Relaxed structures from a DFT study of randomly placed Si vacancies in Cr3Si (Pm-3n); 6.2 per 100 lattice sites, or 25% of the Si sites

They can include metastable forms, forms that only their symmetry keeps from distorting, and reference structures, such as a clean host or a free molecule. Many lattices were held, and may come from another functional. Learned potentials proposed many of the starting structures, and made any amorphous part.

A periodic cell (144 Cr and 36 Si atoms), relaxed in PBEsol with the lattice free:
180
Lattice="-0.0015 -8.83 -8.82 -0.0013 -8.8265 8.8164 -13.2349 -0.0021 -0.0002" pbc="T T T"
Si -0.01 -8.829 -8.805
Si -11.064 -11.039 -6.579
Si -6.572 -11.015 -6.614
Cr -12.158 -8.827 -6.601
Cr -9.926 -8.836 -6.606
Cr -7.689 -8.784 -6.608
Cr -5.505 -8.764 -6.604
Cr -3.264 -8.834 -6.602
Cr -1.164 -8.829 -6.602
Si -11.03 -6.625 -6.578
Cr -4.357 -11.085 -5.507
Cr -8.813 -11.035 -5.5
Cr -0.072 -11.03 -5.504
Cr -8.77 -6.577 -5.499
Cr -4.407 -6.632 -5.544
Cr -0.062 -6.628 -5.516
Cr -6.604 -7.701 -4.462
Cr -2.208 -7.736 -4.464
Cr -2.206 -5.551 -4.461
Cr -6.669 -5.52 -4.467
Si -0.043 -13.23 -4.412
Cr -6.563 -12.161 -4.409
Cr -11.028 -12.123 -4.35
Cr -2.267 -12.109 -4.408
Cr -2.203 -9.995 -4.407
Cr -6.621 -9.933 -4.406
Si -4.399 -8.868 -4.378
Si -8.828 -8.798 -4.402
Si -0.008 -8.838 -4.367
Cr -10.979 -5.525 -4.357
Si -13.204 -4.423 -4.412
Si -4.443 -4.428 -4.387
Cr -11.028 -9.95 -4.344
Cr -11.044 -7.702 -4.347
Cr -4.358 -11.089 -3.299
Cr -8.878 -11.041 -3.284
Cr -13.179 -6.627 -3.283
Cr -8.884 -6.57 -3.32
Cr -4.407 -6.636 -3.306
Cr -0.002 -11.044 -3.247
Cr -5.484 -13.242 -2.257
Cr -3.307 -13.186 -2.258
Cr -9.92 -4.475 -2.255
Cr -7.74 -4.42 -2.266
Si -11.032 -15.416 -2.209
Si -6.614 -15.445 -2.18
Si -2.215 -15.412 -2.181
Cr -12.13 -13.183 -2.213
Cr -9.945 -13.183 -2.21
Cr -7.717 -13.239 -2.2
Cr -1.137 -13.173 -2.201
Si -6.609 -11.032 -2.206
Cr -12.117 -8.828 -2.157
Cr -9.979 -8.835 -2.204
Cr -7.737 -8.834 -2.204
Cr -5.488 -8.827 -2.16
Si -2.178 -6.673 -2.23
Si -6.642 -6.63 -2.239
Cr -12.107 -4.472 -2.195
Cr -3.327 -4.437 -2.16
Cr -1.104 -4.425 -2.215
Si -11.026 -2.243 -2.213
Si -6.617 -2.214 -2.211
Si -2.212 -2.217 -2.174
Cr -3.295 -8.882 -2.149
Cr -1.096 -8.895 -2.147
Cr -5.508 -4.428 -2.147
Cr -4.411 -15.455 -1.081
Cr -8.825 -15.441 -1.091
Cr -0.005 -15.441 -1.085
Cr -8.875 -11.034 -1.12
Cr -4.366 -10.971 -1.122
Cr -0.001 -10.979 -1.141
Cr -13.191 -6.68 -1.112
Cr -8.864 -6.628 -1.136
Cr -4.412 -6.624 -1.074
Cr -4.416 -2.265 -1.064
Cr -13.23 -2.218 -1.084
Cr -8.823 -2.213 -1.131
Cr -11.023 -12.095 -0.06
Cr -2.212 -12.099 -0.067
Cr -11.072 -9.918 -0.059
Cr -2.21 -9.907 -0.055
Cr -11.078 -7.738 -0.062
Cr -11.029 -5.555 -0.062
Cr -11.033 -16.544 0.001
Cr -11.039 -14.326 0.012
Si -8.824 -13.241 0.028
Si -4.406 -13.21 -0.03
Si -0.008 -13.201 -0.007
Cr -6.622 -12.139 -0.009
Cr -6.567 -9.905 -0.002
Si -8.83 -8.828 0.016
Cr -2.203 -7.77 0.002
Cr -6.563 -7.742 -0.011
Cr -6.553 -5.507 -0.018
Cr -2.28 -5.521 -0.03
Si -0.041 -4.45 0.001
Si -8.793 -4.419 -0.03
Cr -11.037 -3.34 0.009
Cr -6.559 -3.337 -0.001
Cr -2.256 -3.326 0.045
Cr -11.033 -1.118 0
Cr -6.614 -1.105 0.002
Si -4.402 -0.029 0.019
Cr -6.612 -16.539 0.059
Cr -2.211 -16.537 0.05
Cr -6.609 -14.36 0.06
Cr -2.207 -14.342 0.059
Cr -2.203 -1.133 0.059
Cr -0.001 -10.975 1.044
Cr -4.415 -6.631 1.049
Cr -8.779 -15.456 1.141
Cr -4.413 -15.441 1.146
Cr -0.058 -15.437 1.136
Cr -8.82 -11.028 1.114
Cr -4.426 -10.985 1.06
Cr -0.012 -6.677 1.058
Cr -8.818 -6.619 1.087
Cr -4.356 -2.267 1.12
Cr -8.822 -2.21 1.106
Cr -0.059 -2.216 1.137
Cr -12.15 -8.826 2.138
Cr -5.499 -8.831 2.134
Cr -3.328 -8.825 2.141
Cr -1.096 -8.824 2.14
Cr -5.536 -13.3 2.194
Cr -3.307 -13.297 2.205
Cr -1.129 -13.292 2.204
Cr -12.128 -13.242 2.194
Si -6.621 -11.061 2.204
Si -2.211 -11.057 2.158
Si -11.031 -11.032 2.171
Si -11.03 -6.622 2.169
Si -6.611 -6.618 2.194
Si -2.219 -6.588 2.19
Cr -12.159 -4.42 2.203
Cr -9.917 -4.411 2.199
Cr -7.682 -4.406 2.201
Cr -5.444 -4.413 2.208
Cr -3.338 -4.36 2.197
Cr -1.161 -4.365 2.198
Cr -7.718 -13.298 2.258
Cr -9.902 -13.243 2.255
Cr -9.916 -8.825 2.255
Cr -7.734 -8.825 2.253
Cr -8.828 -11.032 3.345
Cr -4.408 -11.043 3.292
Cr -0.006 -11.037 3.275
Cr -8.822 -6.674 3.321
Cr -4.412 -6.557 3.301
Cr -0.008 -6.609 3.284
Cr -10.974 -12.162 4.396
Cr -6.672 -12.168 4.407
Cr -2.211 -12.153 4.406
Cr -10.976 -9.923 4.402
Cr -6.67 -9.916 4.399
Cr -2.214 -9.925 4.396
Si -13.212 -8.827 4.373
Si -4.444 -8.799 4.372
Cr -10.978 -7.742 4.403
Cr -6.678 -7.736 4.405
Cr -2.21 -7.703 4.401
Cr -11.038 -5.514 4.398
Cr -6.548 -5.507 4.411
Cr -2.266 -5.468 4.408
Si -8.794 -4.443 4.406
Cr -8.825 -11.031 5.458
Cr -4.41 -11.029 5.516
Cr -0.008 -11.033 5.506
Cr -8.819 -6.671 5.498
Cr -4.414 -6.57 5.494
Cr -0.012 -6.612 5.513
Cr -12.118 -8.828 6.614
Cr -9.908 -8.824 6.555
Cr -7.746 -8.822 6.558
Cr -5.524 -8.828 6.617
Cr -3.314 -8.822 6.608
Cr -1.102 -8.825 6.605
Si -8.822 -8.827 8.802

A periodic cell (144 Cr and 36 Si atoms), relaxed in PBEsol with the lattice free:
180
Lattice="4.4091 -8.8325 4.4154 13.2193 4.4131 0.0017 0.0008 4.4161 13.2452" pbc="T T T"
Cr 8.741 2.189 1.115
Cr 13.212 2.207 1.073
Cr 5.528 0.052 2.147
Si 2.21 -2.203 2.168
Si 6.656 -2.205 2.207
Cr 9.909 -0.065 2.2
Cr 12.08 -0.057 2.2
Cr 1.125 0.011 2.2
Cr 3.351 -0.001 2.153
Cr 14.318 -0.005 2.202
Cr 7.691 0.056 2.205
Si 10.977 2.177 2.181
Cr 12.101 4.408 2.199
Cr 4.423 -2.201 3.283
Cr 8.871 -2.208 3.298
Cr 13.159 -2.215 3.294
Cr 8.753 2.197 3.301
Cr 13.211 2.203 3.289
Cr 4.467 2.262 3.3
Cr 6.673 -7.736 4.352
Cr 6.631 -5.557 4.363
Si 4.425 -4.416 4.41
Si 8.826 -4.442 4.417
Si 13.205 -4.424 4.418
Cr 2.21 -3.308 4.406
Cr 6.636 -3.314 4.417
Cr 11.006 -3.28 4.414
Cr 15.421 -3.337 4.413
Cr 11.01 -1.162 4.416
Cr 2.221 -1.094 4.408
Cr 6.618 -1.076 4.413
Cr 15.425 -1.12 4.406
Si 4.429 0.041 4.385
Si 8.811 -0.007 4.448
Si 13.21 -0.009 4.411
Cr 2.213 1.128 4.412
Cr 10.999 1.076 4.414
Cr 6.625 1.169 4.414
Cr 6.555 3.291 4.418
Cr 10.994 3.293 4.421
Si 8.759 4.401 4.444
Si 13.217 4.409 4.413
Cr 11.015 -5.537 4.471
Cr 8.89 -6.674 5.516
Cr 4.418 -6.63 5.507
Cr 4.425 -2.197 5.507
Cr 13.148 -2.216 5.537
Cr 13.209 2.201 5.519
Cr 4.467 2.258 5.514
Cr 8.881 -2.219 5.556
Cr 8.746 2.203 5.564
Si 6.666 -6.622 6.587
Cr 3.313 -4.422 6.627
Cr 5.549 -4.416 6.618
Cr 12.045 -4.426 6.624
Cr 14.281 -4.43 6.631
Si 2.209 -2.207 6.624
Si 6.663 -2.181 6.622
Si 15.392 -2.214 6.619
Cr 12.067 -0.058 6.625
Cr 1.104 0.008 6.632
Cr 3.339 0.004 6.624
Cr 14.295 -0.004 6.631
Cr 5.559 0.054 6.619
Si 10.968 2.173 6.633
Cr 12.087 4.406 6.626
Cr 7.778 -4.414 6.671
Cr 9.947 -4.414 6.667
Cr 9.896 -0.063 6.684
Cr 7.73 0.057 6.682
Si 2.243 2.213 6.655
Cr 7.689 4.36 6.69
Cr 9.866 4.409 6.678
Cr 4.421 -6.624 7.719
Cr 4.432 -2.199 7.722
Cr 13.154 -2.223 7.711
Cr 4.477 2.219 7.711
Cr 13.202 2.204 7.726
Cr 8.873 -2.21 7.751
Cr 8.754 2.205 7.754
Cr 13.223 6.623 7.759
Cr 6.687 -5.495 8.832
Si 4.448 -4.414 8.833
Cr 6.687 -3.318 8.832
Cr 10.956 -3.335 8.776
Cr 15.405 -3.318 8.837
Cr 2.207 -1.084 8.832
Cr 6.686 -1.077 8.838
Cr 10.949 -1.12 8.791
Cr 15.414 -1.108 8.838
Si 4.456 0.013 8.835
Si 13.169 -0.012 8.837
Cr 6.678 1.112 8.783
Cr 10.943 1.075 8.844
Cr 15.423 1.105 8.839
Cr 6.657 3.316 8.789
Cr 10.95 3.323 8.834
Si 13.184 4.416 8.839
Cr 2.215 1.131 8.891
Cr 2.231 3.306 8.892
Cr 10.949 5.513 8.893
Cr 4.415 -6.624 9.95
Cr 4.427 -2.205 9.942
Cr 8.81 -2.215 9.888
Cr 13.209 -2.219 9.944
Cr 4.353 2.22 9.946
Cr 8.812 2.214 9.891
Cr 13.201 2.202 9.947
Cr 13.226 6.616 9.992
Cr 9.926 -4.472 10.988
Cr 7.765 -4.415 11.003
Si 11.001 -2.249 11.009
Cr 5.536 0.002 11.04
Cr 7.767 0.01 11.037
Cr 9.858 -0.007 11.036
Cr 12.071 -0.011 11.048
Cr 14.303 -0.004 11.047
Cr 16.53 -0.006 11.043
Cr 3.299 0.055 11.037
Si 6.589 2.216 11.005
Si 15.424 2.231 11.044
Cr 7.709 4.422 10.978
Cr 9.9 4.468 10.992
Cr 12.085 4.462 11.044
Cr 14.331 4.469 11.037
Cr 5.541 -4.414 11.051
Si 6.635 -2.202 11.068
Si 15.411 -2.216 11.078
Si 10.995 2.23 11.064
Cr 3.294 4.416 11.075
Cr 5.477 4.427 11.089
Cr 8.797 2.147 12.141
Cr 4.369 2.261 12.13
Cr 8.858 6.621 12.119
Cr 13.216 6.62 12.086
Cr 13.197 -2.265 12.177
Cr 4.417 -2.204 12.163
Cr 8.83 -2.156 12.157
Cr 13.21 2.2 12.163
Si 8.851 -4.383 13.25
Cr 10.946 -1.096 13.245
Si 4.449 0.032 13.24
Cr 2.216 1.142 13.185
Cr 6.679 1.096 13.237
Cr 15.419 1.088 13.248
Cr 2.266 3.316 13.179
Cr 6.554 3.323 13.24
Si 0.035 4.411 13.233
Si 8.775 4.383 13.21
Si 13.215 4.418 13.241
Cr 10.993 5.52 13.185
Cr 11.011 7.69 13.189
Si 4.418 -4.422 13.259
Cr 6.625 -3.287 13.303
Cr 11.068 -3.322 13.261
Cr 6.675 -1.1 13.299
Cr 15.417 -1.142 13.308
Si 13.18 -0.035 13.256
Cr 10.953 1.099 13.296
Cr 11.005 3.288 13.298
Cr 15.431 3.32 13.253
Cr 6.561 5.523 13.286
Cr 8.866 2.162 14.345
Cr 4.431 2.265 14.312
Cr 13.25 -2.263 14.365
Cr 4.475 -2.202 14.376
Cr 8.774 -2.156 14.362
Cr 13.161 2.198 14.38
Cr 5.571 -4.411 15.448
Cr 7.735 -0.052 15.407
Cr 3.329 0 15.44
Cr 9.906 0.051 15.411
Si 11.004 -2.181 15.484
Cr 14.329 -0.057 15.453
Cr 16.531 -0.06 15.459
Cr 5.563 -0.038 15.451
Cr 12.088 0.047 15.457
Si 15.427 2.175 15.451
Cr 4.474 -2.209 16.526
Cr 8.764 -2.255 16.554

A periodic cell (144 Cr and 36 Si atoms), relaxed in PBEsol with the lattice free:
180
Lattice="-0.0013 -8.8264 -8.8246 -0.0019 -8.8273 8.8255 -13.2282 -4.4158 0.0006" pbc="T T T"
Si -13.191 -13.24 -8.788
Cr -8.768 -11.089 -7.719
Cr -4.464 -11.031 -7.69
Cr -9.867 -13.244 -6.614
Cr -7.754 -13.186 -6.621
Si -10.979 -11.045 -6.614
Si -2.226 -11.03 -6.575
Cr -5.563 -8.828 -6.608
Cr -3.319 -8.828 -6.621
Cr -1.085 -8.818 -6.566
Cr -12.118 -13.23 -6.547
Cr -13.22 -11.097 -5.491
Cr -8.764 -11.095 -5.506
Cr -4.482 -11.037 -5.524
Cr -13.226 -15.449 -5.447
Cr -6.665 -12.149 -4.465
Cr -6.611 -9.971 -4.461
Cr -6.622 -7.727 -4.465
Cr -11.088 -16.554 -4.411
Cr -11.021 -14.293 -4.41
Cr -6.675 -14.326 -4.35
Si -4.42 -13.236 -4.41
Cr -11.022 -12.171 -4.369
Cr -2.159 -12.13 -4.361
Cr -11.013 -9.993 -4.366
Cr -2.153 -9.942 -4.362
Si -13.217 -8.867 -4.413
Si -8.818 -8.871 -4.385
Si -4.387 -8.835 -4.411
Cr -2.15 -7.755 -4.421
Cr -2.205 -5.528 -4.403
Cr -8.784 -15.398 -3.313
Cr -4.467 -15.44 -3.274
Cr -13.168 -11.096 -3.31
Cr -8.871 -11.1 -3.311
Cr -4.36 -11.039 -3.29
Cr -0.046 -11.032 -3.33
Cr -8.826 -6.634 -3.296
Cr -4.407 -6.627 -3.319
Cr -12.132 -17.702 -2.261
Cr -7.732 -13.3 -2.264
Cr -12.125 -13.197 -2.266
Cr -9.923 -13.197 -2.267
Cr -1.097 -13.183 -2.264
Cr -1.086 -8.885 -2.266
Cr -9.951 -17.7 -2.206
Cr -7.724 -17.587 -2.213
Si -11.029 -15.441 -2.221
Si -2.203 -15.409 -2.205
Cr -5.539 -13.291 -2.209
Cr -3.291 -13.188 -2.213
Si -6.626 -11.071 -2.238
Cr -12.085 -8.883 -2.204
Cr -3.274 -8.884 -2.203
Cr -7.741 -8.844 -2.156
Cr -5.517 -8.84 -2.214
Si -2.175 -6.657 -2.207
Si -11.014 -6.626 -2.194
Si -6.626 -6.63 -2.226
Cr -5.541 -4.409 -2.207
Cr -3.303 -4.419 -2.195
Cr -1.08 -4.417 -2.198
Cr -9.917 -8.886 -2.149
Cr -0.046 -11.035 -1.156
Cr -13.175 -19.864 -1.129
Cr -8.776 -15.455 -1.134
Cr -4.471 -15.444 -1.119
Cr -13.171 -11.034 -1.133
Cr -8.865 -10.982 -1.127
Cr -4.366 -11.038 -1.131
Cr -13.221 -6.62 -1.091
Cr -8.818 -6.622 -1.059
Cr -4.417 -6.624 -1.113
Cr -11.025 -18.802 -0.05
Cr -11.026 -12.101 -0.056
Cr -10.966 -20.971 -0.04
Si -8.817 -17.683 0.002
Si -13.225 -17.649 -0.035
Si -4.426 -17.645 0.007
Cr -11.017 -16.562 -0.013
Cr -6.629 -16.514 -0.004
Cr -2.202 -16.534 0.002
Cr -6.626 -14.389 0
Cr -11.018 -14.336 -0.012
Cr -2.204 -14.314 -0.001
Si -13.224 -13.252 -0.041
Si -8.822 -13.218 -0.045
Si -4.414 -13.24 -0.007
Cr -6.616 -12.149 -0.012
Cr -2.205 -12.082 0
Cr -2.209 -9.982 -0.002
Cr -10.971 -9.93 -0.048
Cr -6.673 -9.927 -0.007
Si -13.193 -8.83 0.032
Si -4.442 -8.834 -0.004
Cr -2.204 -7.76 -0.002
Cr -10.964 -7.746 0.009
Cr -6.682 -7.73 0.006
Cr -10.959 -5.495 0.006
Cr -6.683 -5.494 -0.002
Cr -2.203 -5.528 0.001
Si -4.451 -4.414 0.008
Cr -2.206 -3.312 0.01
Cr -2.202 -1.104 0.009
Cr -6.618 -18.77 0.065
Cr -6.671 -3.303 0.05
Cr -13.219 -19.854 1.108
Cr -8.763 -15.443 1.111
Cr -4.471 -15.44 1.122
Cr -13.226 -11.045 1.102
Cr -8.818 -10.991 1.073
Cr -4.361 -11.036 1.117
Cr -0.048 -11.036 1.102
Cr -8.815 -6.627 1.071
Cr -4.425 -6.623 1.11
Cr -0.002 -2.205 1.145
Cr -9.913 -8.826 2.148
Cr -12.123 -17.669 2.203
Cr -9.892 -17.664 2.206
Cr -7.67 -17.657 2.215
Si -11.017 -15.457 2.201
Si -2.226 -15.425 2.208
Cr -7.694 -13.295 2.201
Cr -5.53 -13.302 2.207
Cr -12.129 -13.242 2.2
Cr -9.909 -13.24 2.2
Cr -3.297 -13.182 2.207
Cr -1.125 -13.193 2.206
Si -6.599 -11.059 2.201
Si -11.024 -11.03 2.206
Cr -3.295 -8.881 2.204
Cr -1.123 -8.886 2.204
Cr -7.741 -8.827 2.154
Cr -5.526 -8.822 2.209
Si -11.019 -6.611 2.214
Si -6.631 -6.584 2.235
Si -2.205 -6.643 2.208
Cr -5.563 -4.364 2.214
Cr -3.316 -4.412 2.207
Cr -12.136 -8.825 2.274
Cr -1.087 -4.413 2.259
Cr -8.764 -15.456 3.292
Cr -4.467 -15.45 3.281
Cr -13.226 -10.982 3.338
Cr -8.821 -11.034 3.31
Cr -4.364 -11.033 3.283
Cr -0.05 -11.038 3.278
Cr -8.829 -6.554 3.324
Cr -4.414 -6.613 3.326
Cr -11.018 -16.575 4.414
Cr -6.623 -14.373 4.362
Cr -11.025 -14.336 4.413
Si -13.225 -13.213 4.415
Si -8.823 -13.243 4.444
Si -4.412 -13.241 4.415
Cr -6.625 -12.137 4.427
Cr -2.195 -12.123 4.361
Cr -6.633 -9.912 4.41
Cr -2.198 -9.944 4.363
Si -8.856 -8.789 4.386
Si -4.413 -8.824 4.416
Cr -2.21 -7.712 4.424
Cr -2.158 -5.484 4.408
Cr -11.018 -12.101 4.459
Cr -11.072 -9.919 4.46
Cr -6.624 -7.683 4.46
Cr -13.213 -15.451 5.502
Cr -13.175 -10.977 5.522
Cr -8.875 -11.015 5.545
Cr -4.426 -11.031 5.519
Cr -12.087 -13.19 6.623
Si -2.2 -11.032 6.596
Cr -5.551 -8.771 6.618
Cr -3.311 -8.819 6.628
Cr -1.087 -8.819 6.629
Cr -9.922 -13.191 6.679
Cr -7.754 -13.238 6.68
Si -6.653 -10.999 6.654
Cr -8.879 -11.078 7.734
Cr -4.412 -11.031 7.729
